Relaxed crystal structures

OF2 (Aea2), relaxed in PBE0:
{"group": "Aea2", "cell": {"a": 6.311, "b": 6.646, "c": 5.863}, "sites": [["O", "4a", 0, 0, 0], ["F", "8b", 0.0973, 0.1347, 0.1455]]}

NOF3 (P-3m1), relaxed in r2SCAN+rVV10:
{"group": "P-3m1", "cell": {"a": 5.196, "c": 5.774}, "sites": [["N", "2d", "1/3", "2/3", 0.3172], ["O", "2d", "1/3", "2/3", 0.5174], ["F", "6i", 0.1916, 0.8084, 0.2033]]}
